Relaxed crystal structures

PdS2 (C2/m), relaxed in r2SCAN+rVV10:
{"group": "C2/m", "cell": {"a": 7.387, "b": 3.471, "c": 4.344, "beta": 96.65}, "sites": [["Pd", "2d", 0, 0.5, 0.5], ["S", "4i", 0.0986, 0, 0.1947]]}

Pd2S3Cl (C2/m), relaxed in r2SCAN+rVV10:
{"group": "C2/m", "cell": {"a": 7.463, "b": 3.42, "c": 18.59, "beta": 91.77}, "sites": [["Pd", "4i", 0.4719, 0, 0.1165], ["Pd", "4i", 0.4324, 0, 0.3468], ["S", "4i", 0.0879, 0, 0.0453], ["S", "4i", 0.8557, 0, 0.1877], ["S", "4i", 0.0354, 0, 0.2775], ["Cl", "4i", 0.8321, 0, 0.425]]}

Pd2S3Br (C2/m), relaxed in r2SCAN+rVV10:
{"group": "C2/m", "cell": {"a": 7.462, "b": 3.461, "c": 19.158, "beta": 91.28}, "sites": [["Pd", "4i", 0.4713, 0, 0.1124], ["Pd", "4i", 0.4338, 0, 0.3356], ["S", "4i", 0.0871, 0, 0.0439], ["S", "4i", 0.8558, 0, 0.1811], ["S", "4i", 0.0342, 0, 0.2677], ["Br", "4i", 0.8319, 0, 0.4198]]}
